Relaxed point defects in Ag2HgGeTe3Se (Cm)

Each is one defect in a periodic cell, named by the atoms that it adds and removes. Nearby atoms may have rearranged, and its site needn't be the most stable one. Unless it was free, the lattice is the bulk crystal's, which may come from another functional.

Au in place of one Hg atom (Ag12AuGe6Hg5Se6Te18, charge -1), loosely relaxed in r2SCAN+rVV10:
48
Lattice="-4.332 -8.8299 6.1413 4.332 -8.8299 -6.1413 8.8896 -4.4149 6.1613" pbc="T T T"
Se 4.397 -8.85 -4.428
Ge 2.357 -8.835 -3.24
Te 6.501 -11.131 -1.66
Te 2.091 -10.874 -1.615
Te 2.094 -6.801 -1.602
Ag 4.271 -11.252 -0.013
Ag 8.624 -10.834 -0.009
Ag 4.288 -6.43 -0.012
Ag 4.234 -15.303 0.062
Te 0.369 -13.275 1.303
Te 9.156 -13.238 1.296
Te 4.761 -8.842 1.308
Te 0.368 -4.416 1.304
Te 4.692 -17.684 1.354
Se 4.405 -13.245 1.623
Se 0.005 -8.855 1.629
Se 8.828 -8.839 1.637
Se 4.409 -4.439 1.626
Ge 6.792 -17.662 2.912
Ge -1.986 -8.836 2.922
Ge 6.84 -8.832 2.931
Ge 2.436 -13.282 2.965
Hg 6.967 -13.264 3.049
Ge 2.438 -4.39 2.969
Au 2.632 -17.681 3.104
Hg -1.808 -13.266 3.067
Hg 2.605 -8.848 3.099
Hg -1.826 -4.417 3.058
Te 6.56 -15.617 4.54
Te 2.169 -15.385 4.457
Te 2.138 -11.209 4.549
Te -2.257 -10.891 4.518
Te 6.572 -10.884 4.531
Te -2.239 -6.789 4.534
Te 6.571 -6.787 4.548
Te 2.137 -6.473 4.533
Te 6.596 -19.704 4.551
Ag 4.263 -15.663 6.149
Ag 8.722 -20.14 6.205
Ag 8.71 -15.286 6.172
Ag -0.125 -11.226 6.187
Ag 8.713 -11.245 6.188
Ag 4.302 -10.845 6.159
Ag 4.287 -6.825 6.162
Ag 8.704 -6.388 6.201
Te 4.827 -13.263 7.447
Se 4.477 -8.836 7.786
Hg 2.627 -13.237 9.203

Au in place of one Hg atom (Ag12AuGe6Hg5Se6Te18, atomic moments summing to 0.7 μB), loosely relaxed in r2SCAN+rVV10:
48
Lattice="-4.332 -8.8299 6.1413 4.332 -8.8299 -6.1413 8.8896 -4.4149 6.1613" pbc="T T T"
Se 4.412 -8.844 -4.427
Ge 2.361 -8.832 -3.244
Te 6.503 -11.111 -1.656
Te 2.091 -10.873 -1.614
Te 2.095 -6.803 -1.596
Ag 4.226 -15.297 0.05
Ag 4.271 -11.258 -0.01
Ag 8.62 -10.839 0.004
Ag 4.285 -6.43 -0.004
Te 0.356 -13.279 1.293
Te 9.154 -13.244 1.29
Te 4.744 -8.845 1.315
Te 0.354 -4.414 1.29
Te 4.679 -17.682 1.352
Se 4.414 -13.255 1.621
Se 0.014 -8.857 1.628
Se 8.838 -8.846 1.643
Se 4.415 -4.432 1.625
Ge 6.797 -17.663 2.914
Ge 2.426 -13.295 2.943
Ge -1.987 -8.839 2.909
Ge 6.841 -8.833 2.928
Ge 2.424 -4.373 2.942
Au 2.647 -17.671 3.093
Hg -1.801 -13.27 3.08
Hg 6.983 -13.26 3.067
Hg 2.598 -8.845 3.114
Hg -1.82 -4.412 3.067
Te 6.559 -15.617 4.543
Te 2.176 -15.395 4.475
Te 2.144 -11.224 4.549
Te -2.261 -10.889 4.517
Te 6.571 -10.884 4.534
Te -2.247 -6.79 4.527
Te 2.143 -6.454 4.533
Te 6.585 -19.708 4.55
Te 6.572 -6.789 4.551
Ag 8.717 -20.142 6.197
Ag 4.271 -15.667 6.166
Ag 8.709 -15.283 6.172
Ag 8.711 -11.252 6.187
Ag -0.127 -11.232 6.179
Ag 4.299 -10.839 6.163
Ag 4.285 -6.831 6.16
Ag 8.704 -6.379 6.204
Te 4.819 -13.259 7.437
Se 4.481 -8.834 7.783
Hg 2.642 -13.242 9.218

One Ag vacancy (Ag15Ge8Hg8Se8Te24), relaxed in r2SCAN+rVV10:
63
Lattice="-8.8144 -8.8299 -0.0133 -8.8144 8.8299 -0.0133 26.2928 0 -12.2559" pbc="T T T"
Ag 17.336 1.996 -12.265
Ag 12.899 -2.35 -12.249
Ag 17.326 6.853 -12.177
Ag 17.268 -2.255 -12.108
Te 17.89 -4.71 -11.077
Te 17.817 4.414 -10.966
Te 13.322 0.046 -10.943
Te 22.194 0.028 -10.94
Se 8.548 0.233 -10.852
Se 13.072 -4.44 -10.713
Se 17.431 -0.068 -10.686
Se 13.075 4.416 -10.698
Ge 11.106 -4.396 -9.382
Ge 6.694 0.008 -9.399
Hg 10.882 0.027 -9.399
Ge 15.446 -0.029 -9.377
Hg 6.877 4.384 -9.368
Ge 11.071 4.416 -9.408
Hg 6.757 -4.429 -9.254
Hg 2.353 0.014 -9.227
Te 6.459 -6.812 -7.763
Te 1.996 -2.377 -7.785
Te 10.849 -2.326 -7.796
Te 6.44 -2.043 -7.778
Te 6.416 2.056 -7.785
Te 2.001 2.399 -7.767
Te 10.88 2.378 -7.767
Te 6.417 6.711 -7.823
Ag 8.594 2.437 -6.19
Ag 4.202 -6.862 -6.134
Ag -0.272 -2.388 -6.14
Ag 8.603 -2.362 -6.137
Ag 4.162 -2.04 -6.141
Ag 4.164 2.038 -6.132
Ag -0.235 2.408 -6.077
Ag 4.184 6.813 -6.133
Te 4.668 -4.441 -4.829
Te 0.263 -0.01 -4.819
Te 9.116 0.041 -4.842
Te 4.612 4.422 -4.773
Se -0.096 -4.413 -4.523
Se -4.416 -0.015 -4.489
Se 4.347 0 -4.531
Se -0.09 4.462 -4.513
Ge -2.076 -4.383 -3.22
Ge -6.434 -0.031 -3.238
Ge 2.366 0.023 -3.215
Ge -2.071 4.425 -3.207
Hg -10.709 0.026 -3.107
Hg -6.334 4.401 -3.073
Hg -6.338 -4.53 -2.94
Hg -1.87 0.139 -2.936
Te -11.128 -2.329 -1.635
Te -2.301 -2.33 -1.603
Te -6.79 -2.063 -1.614
Te -6.664 2.018 -1.614
Te -11.137 2.39 -1.625
Te -6.735 6.779 -1.64
Te -6.923 -6.867 -1.539
Te -1.97 2.509 -1.456
Ag -4.38 2.39 -0.162
Ag -13.478 2.409 -0.104
Ag -4.6 -2.357 -0.017

Ga in place of one Ge atom (Ag12GaGe5Hg6Se6Te18, charge -1), loosely relaxed in r2SCAN+rVV10:
48
Lattice="-4.332 -8.8299 6.1413 4.332 -8.8299 -6.1413 8.8896 -4.4149 6.1613" pbc="T T T"
Se 4.353 -8.832 -4.566
Ga 2.37 -8.826 -3.233
Te 6.504 -11.188 -1.607
Te 2.127 -10.859 -1.603
Te 2.106 -6.8 -1.596
Ag 4.257 -15.25 -0.006
Ag 4.256 -11.271 0.033
Ag 8.662 -10.849 0.021
Ag 4.26 -6.407 0.007
Te 0.33 -13.232 1.317
Te 9.159 -13.243 1.315
Te 4.75 -8.834 1.291
Te 0.337 -4.425 1.312
Se -0.01 -8.839 1.596
Se 4.413 -4.405 1.639
Se 4.409 -13.271 1.656
Se 8.807 -8.842 1.65
Ge 6.814 -17.649 2.937
Ge 2.405 -13.255 2.93
Ge -1.982 -8.825 2.92
Ge 6.812 -8.827 2.938
Ge 2.412 -4.4 2.927
Hg 2.442 -17.67 2.966
Hg 6.997 -13.251 3.044
Hg 2.536 -8.834 3.025
Hg -1.841 -13.302 3.103
Hg -1.835 -4.363 3.1
Te 2.177 -15.305 4.529
Te 2.165 -11.196 4.532
Te -2.241 -10.881 4.503
Te 6.572 -10.879 4.536
Te -2.236 -6.774 4.513
Te 2.178 -6.466 4.513
Te 6.588 -19.69 4.553
Te 6.565 -15.608 4.55
Te 6.572 -6.784 4.554
Ag 8.753 -15.256 6.126
Ag 8.75 -20.045 6.181
Ag 4.313 -15.666 6.181
Ag -0.096 -11.235 6.152
Ag 8.738 -11.238 6.152
Ag 4.323 -10.832 6.155
Ag 4.315 -6.813 6.182
Ag 8.744 -6.441 6.162
Te 4.818 -13.246 7.462
Te 0.401 -8.828 7.455
Se 4.476 -8.833 7.788
Hg 2.623 -13.237 9.227

Ga in place of one Ge atom (Ag12GaGe5Hg6Se6Te18, charge +1), relaxed in r2SCAN+rVV10:
48
Lattice="-4.332 -8.8299 6.1413 4.332 -8.8299 -6.1413 8.8896 -4.4149 6.1613" pbc="T T T"
Te 2.113 -6.703 -1.554
Te 2.351 -10.915 -1.393
Te 7.06 -11.364 -1.323
Ag 4.383 -15.409 -0.262
Ag 4.703 -11.289 -0.002
Ag 4.271 -6.457 0.085
Ag 9.351 -11.888 0.187
Ag 0.176 -16.015 0.281
Ag 0.154 -6.522 0.332
Se 11.514 -13.212 0.97
Se 8.716 -9.087 1.334
Te 4.702 -8.88 1.324
Te 0.096 -13.462 1.386
Se 4.109 -13.424 1.496
Se -0.059 -8.861 1.456
Te 0.264 -4.098 1.577
Se 4.478 -4.422 1.651
Te 8.286 -13.778 2.204
Ge 6.947 -17.552 2.795
Hg 2.295 -8.814 2.836
Ge 6.845 -8.582 2.811
Ge 2.177 -13.28 2.929
Hg 5.814 -12.158 2.919
Ge -1.955 -8.871 2.924
Hg 10.875 -8.848 2.959
Ge 2.494 -4.381 2.953
Hg 10.998 -17.549 3.111
Ga 10.744 -13.299 3.235
Hg 3.127 -17.769 3.481
Te 6.877 -15.337 4.237
Te 6.682 -6.52 4.389
Te 2.158 -15.374 4.531
Te 2.263 -11.193 4.463
Te -2.086 -10.926 4.517
Te -2.25 -6.811 4.501
Te 2.341 -6.497 4.454
Te 6.898 -19.388 4.596
Te 6.867 -10.425 4.678
Ag 4.459 -15.723 6.019
Ag 4.5 -11.065 6.013
Ag 4.523 -6.688 6.124
Ag 8.86 -6.333 6.072
Ag 8.866 -15.517 6.152
Ag 0.095 -11.274 6.161
Te 4.896 -13.367 7.413
Te 0.48 -8.827 7.425
Se 4.542 -8.887 7.546
Hg 2.751 -12.87 9.207
